Relaxed structures from a DFT study of the asymmetric 78° grain boundary (1 -2 11)/(6 1 -11) in Os2Al3-type Ru2Al3

They can include metastable forms and reference structures, such as a clean host or a free molecule. Learned potentials proposed many of the starting structures, and made any amorphous part.

A form of the boundary (207 Al and 138 Ru atoms), relaxed in r2SCAN:
345
Lattice="10.6098 0 -0.0018 -2.5038 13.5108 0.0135 -0.2509 -4.7233 33.0705" pbc="T T T"
Ru 2.554 3.657 0.132
Ru 1.311 10.406 0.145
Al 9.007 4.223 0.339
Al 7.747 10.993 0.381
Al 4.921 4.834 0.501
Al 3.665 11.579 0.468
Al 0.832 5.42 0.585
Al -0.416 12.179 0.563
Ru 7.284 5.993 0.782
Ru 6.026 12.748 0.821
Ru 3.037 6.56 1.116
Ru 1.777 13.298 1.095
Al 0.116 0.378 1.284
Al -1.104 7.149 1.279
Al 6.634 0.945 1.41
Al 5.403 7.702 1.434
Al 2.568 1.562 1.518
Al 1.328 8.339 1.565
Ru 9.014 2.143 1.731
Ru 7.77 8.896 1.756
Ru 4.766 2.701 2.092
Ru 3.543 9.441 2.066
Al 0.624 3.272 2.169
Al -0.633 10.05 2.219
Al 7.128 3.901 2.38
Al 5.898 10.613 2.431
Al 3.046 4.468 2.485
Al 1.799 11.193 2.475
Ru 9.538 5.05 2.626
Ru 8.227 11.798 2.703
Ru 3.997 12.32 3.037
Ru 5.235 5.597 3.085
Al 1.131 6.199 3.139
Al -0.163 12.915 3.112
Al 7.607 6.731 3.249
Al 8.869 -0.009 3.366
Al 4.761 0.576 3.432
Al 3.531 7.374 3.486
Ru 0.626 1.19 3.572
Ru -0.561 7.961 3.597
Ru 6.978 1.72 3.87
Ru 5.752 8.425 3.988
Al 2.872 2.34 4.06
Al 9.39 2.934 4.189
Al 1.607 9.095 4.191
Al 8.112 9.679 4.21
Al 4.053 10.18 4.386
Al 5.309 3.575 4.55
Ru 1.113 4.094 4.487
Ru -0.125 10.84 4.543
Ru 7.551 4.667 4.815
Al 2.062 11.915 5.008
Al 3.332 5.259 5.092
Al -0.741 5.798 5.101
Ru 6.181 11.387 5.068
Al -2.032 12.579 5.197
Al 6.968 -0.306 5.401
Ru 2.804 0.219 5.41
Ru 1.615 6.983 5.546
Al 5.798 6.267 5.577
Ru 8.073 7.492 5.653
Ru 9.298 0.819 5.851
Al 4.978 1.436 6.02
Al 0.951 2.021 5.995
Al 7.604 2.48 6.048
Al 3.797 8.02 6.214
Al -0.273 8.737 6.167
Al 6.371 9.135 6.201
Ru 3.245 3.17 6.409
Ru 2.066 9.847 6.635
Ru -2.107 10.482 6.649
Ru 9.544 3.81 6.776
Al 1.264 4.755 6.878
Al 4.285 10.926 6.872
Al 0.102 11.635 7.057
Ru 4.991 -0.745 7.257
Ru 6.083 3.7 7.307
Al 7.796 5.608 7.402
Al 8.977 -1.04 7.478
Ru -0.495 6.515 7.579
Al 2.905 0.967 7.69
Ru 3.849 5.855 7.656
Ru 0.727 -0.106 7.769
Al 8.334 8.299 7.937
Al 1.764 7.69 8.013
Al 6.535 1.145 8.208
Al -0.43 1.949 8.226
Ru 6.218 10.119 8.389
Al 5.783 7.595 8.535
Al 4.156 3.134 8.721
Ru -0.209 9.574 8.834
Al 8.122 3.238 8.894
Al -2.158 11.359 8.978
Ru 4.111 12.179 9.036
Al 3.86 9.655 9.179
Al 1.923 5.113 9.303
Al 5.95 5.041 9.385
Ru 4.384 0.549 9.505
Ru 1.888 2.525 9.468
Al 1.639 11.466 9.542
Ru 8.544 0.507 9.661
Ru -0.438 4.585 9.834
Al -0.296 7.146 9.839
Al 3.711 6.979 9.99
Al 1.947 0.14 10.129
Ru 7.815 6.697 10.085
Ru 6.143 2.592 10.24
Al 7.957 9.179 10.288
Al 1.551 8.991 10.555
Al 5.856 11.275 10.602
Ru 3.858 4.586 10.749
Al -0.353 2.216 10.756
Ru 5.57 8.732 10.908
Al -0.573 10.963 11.011
Al 6.111 -0.111 11.099
Al 7.992 4.364 11.216
Ru 1.614 6.585 11.324
Al 10.193 -0.364 11.389
Al 3.699 2.039 11.412
Ru 3.381 10.786 11.434
Al 5.758 6.373 11.693
Al 7.917 1.744 11.846
Al 1.477 3.985 11.789
Ru -0.661 8.607 11.76
Ru 3.626 -0.688 11.863
Ru 7.757 10.733 12.183
Ru 1.402 1.405 12.349
Al -0.746 6.029 12.306
Al 3.478 8.407 12.264
Al 5.631 3.796 12.385
Ru 8.006 -0.712 12.6
Ru -0.851 3.518 12.848
Al 7.569 8.144 12.791
Al 1.283 10.469 12.771
Al 3.386 5.802 12.903
Ru 5.706 1.364 13.059
Al 1.5 -0.986 13.151
Al 5.34 10.203 13.211
Ru 7.509 5.602 13.333
Al 1.103 7.855 13.411
Al 9.844 1.11 13.621
Ru 3.424 3.391 13.552
Al 5.597 -1.234 13.676
Ru 5.261 7.64 13.846
Al -1.133 9.925 13.853
Al 3.348 0.807 14.115
Al 7.596 3.187 14.099
Ru 1.172 5.432 14.055
Al 9.725 -1.499 14.281
Ru 3.017 9.704 14.362
Ru -1.099 7.507 14.522
Al 1.081 2.883 14.614
Al 5.347 5.254 14.617
Al 7.448 0.571 14.711
Ru 3.25 -1.74 14.816
Ru 7.266 9.593 14.976
Al -1.169 4.961 15.115
Al 3.098 7.306 15.111
Ru 0.999 0.328 15.244
Al 5.185 2.625 15.181
Ru 7.525 -1.845 15.412
Al 7.18 7.039 15.611
Al 0.841 9.376 15.587
Ru 9.355 2.411 15.718
Al 2.924 4.677 15.672
Ru 5.256 0.218 15.875
Al 1.082 -2.068 16.025
Al 0.67 6.739 16.142
Al 4.933 9.098 16.077
Ru 7.106 4.483 16.201
Ru 2.996 2.273 16.359
Al 5.177 -2.346 16.538
Al 9.435 0.011 16.467
Al -1.585 8.808 16.608
Ru 4.854 6.547 16.716
Al 7.18 2.081 16.933
Ru 0.744 4.336 16.874
Al 2.916 -0.279 16.999
Al 6.768 10.888 17.05
Ru 2.593 8.602 17.2
Al 4.925 4.143 17.403
Ru -1.506 6.409 17.357
Al 7.009 -0.557 17.488
Al 0.67 1.78 17.464
Ru 0.325 10.664 17.663
Ru 6.851 8.492 17.831
Al 2.664 6.195 17.894
Al 4.752 1.513 17.964
Al 9.019 3.858 17.96
Ru 0.584 -0.774 18.099
Ru 4.6 10.559 18.259
Al 0.401 8.248 18.364
Al 2.502 3.565 18.458
Al 6.769 5.937 18.462
Ru 8.948 1.313 18.553
Ru 4.833 -0.884 18.713
Al -1.875 10.319 18.794
Ru 6.678 3.388 19.02
Al 0.254 5.633 18.976
Al 4.502 8.013 18.96
Al 8.983 -1.106 19.222
Ru 2.589 1.18 19.23
Al 2.253 10.053 19.399
Ru 4.426 5.428 19.523
Al -1.995 7.71 19.454
Al 6.747 0.964 19.664
Ru 0.34 3.217 19.742
Al 2.51 -1.384 19.864
Al 6.349 9.806 19.924
Ru 2.143 7.456 20.016
Al 4.463 3.018 20.172
Ru 8.7 5.302 20.227
Al 6.567 -1.649 20.304
Al 0.28 0.675 20.284
Ru -0.156 9.531 20.475
Al 2.218 5.023 20.69
Ru 6.448 7.414 20.726
Al 4.371 0.412 20.811
Al 8.596 2.791 20.769
Ru 0.092 -1.913 20.892
Al -0.067 7.075 21.229
Ru 4.224 9.507 21.212
Ru 8.511 0.213 21.315
Al 6.373 4.835 21.286
Al 2.092 2.447 21.382
Ru 4.468 -1.966 21.641
Al 4.15 6.78 21.663
Al -2.344 9.184 21.686
Ru 6.236 2.235 21.752
Al -0.142 4.456 21.859
Al 1.739 8.931 21.976
Al 8.423 -2.143 22.064
Ru 2.28 0.088 22.167
Ru 3.992 4.233 22.326
Al 8.203 6.603 22.319
Al 1.993 -2.456 22.473
Al 6.299 -0.171 22.52
Al -0.108 -0.359 22.787
Ru 1.706 6.227 22.835
Al 5.902 8.68 22.947
Ru 0.035 2.123 22.991
Al 4.139 1.841 23.085
Al 8.145 1.674 23.236
Ru 8.288 4.235 23.241
Ru -0.694 8.313 23.414
Al 6.21 -2.646 23.534
Ru 5.962 6.294 23.608
Ru 3.465 8.271 23.57
Al 1.9 3.779 23.69
Al 5.927 3.707 23.772
Al 3.99 -0.836 23.896
Ru 3.739 -3.359 24.039
Al 10.008 -2.539 24.097
Ru 8.059 -0.754 24.241
Al -0.272 5.582 24.181
Al 3.694 5.685 24.354
Al 2.067 1.225 24.54
Ru 1.631 -1.3 24.687
Al 8.28 6.871 24.849
Al 1.314 7.675 24.867
Al -0.484 0.521 25.138
Al 6.086 1.13 25.062
Ru 7.123 8.926 25.306
Ru 4.001 2.965 25.419
Al 4.944 7.853 25.385
Ru 8.345 2.304 25.496
Al 1.377 -3.651 25.584
Al 0.054 3.212 25.673
Ru 1.766 5.119 25.768
Ru 2.859 9.565 25.818
Al 7.747 -2.816 26.018
Al 3.564 -2.107 26.203
Al 6.585 4.065 26.197
Ru -1.694 5.01 26.299
Ru 9.957 -1.662 26.426
Ru 5.783 -1.027 26.44
Ru 4.605 5.65 26.666
Al 1.479 -0.315 26.874
Al 8.123 0.083 26.908
Al 4.052 0.799 26.861
Al 0.245 6.339 27.027
Al 6.899 6.799 27.081
Al 2.872 7.384 27.055
Ru -1.449 8.001 27.224
Ru -0.224 1.328 27.422
Ru 6.235 1.837 27.529
Al 2.051 2.552 27.498
Ru 5.045 8.6 27.665
Al 0.882 9.126 27.674
Al 9.882 -3.759 27.878
Ru 1.668 -2.567 28.007
Al 8.591 3.022 27.974
Al 4.517 3.56 27.983
Al 5.788 -3.095 28.067
Ru 0.299 4.152 28.26
Ru 7.974 -2.02 28.532
Al 2.541 5.245 28.525
Ru 6.736 4.726 28.588
Al 3.797 -1.361 28.689
Al -0.262 -0.859 28.865
Al 6.243 -0.276 28.884
Al -1.541 5.885 28.886
Al 4.978 6.48 29.015
Ru 2.098 0.395 29.088
Ru 0.872 7.1 29.205
Ru 8.41 0.859 29.478
Ru 7.223 7.629 29.503
Al 4.318 1.446 29.589
Al 3.088 8.244 29.643
Al -1.02 8.829 29.709
Al 0.243 2.089 29.826
Al 6.718 2.621 29.936
Al 8.012 -4.095 29.963
Ru 3.853 -3.5 30.038
Ru 2.615 3.223 29.991
Ru -0.377 -2.978 30.372
Ru -1.688 3.769 30.449
Al 6.05 -2.373 30.6
Al 1.951 -1.793 30.644
Al 4.803 4.351 30.59
Al 0.722 4.918 30.695
Al 8.483 -1.231 30.856
Al 7.226 5.548 30.907
Ru 4.307 -0.622 31.009
Ru 3.084 6.118 30.984
Ru 0.08 -0.076 31.319
Ru -1.164 6.677 31.344
Al 6.522 0.481 31.51
Al 2.446 1.118 31.641
Al 5.282 7.257 31.557
Al 1.216 7.874 31.665
Al 8.954 1.67 31.796
Al 7.734 8.442 31.791
Ru 6.073 -4.478 31.98
Ru 4.813 2.26 31.959
Ru 1.823 -3.928 32.254
Ru 0.565 2.826 32.293
Al 8.266 -3.36 32.512
Al 7.018 3.4 32.49
Al 4.185 -2.759 32.607
Al 2.929 3.986 32.574
Al 0.103 -2.173 32.694
Al -1.157 4.596 32.736
Ru 6.539 -1.587 32.93
Ru 5.296 5.163 32.943
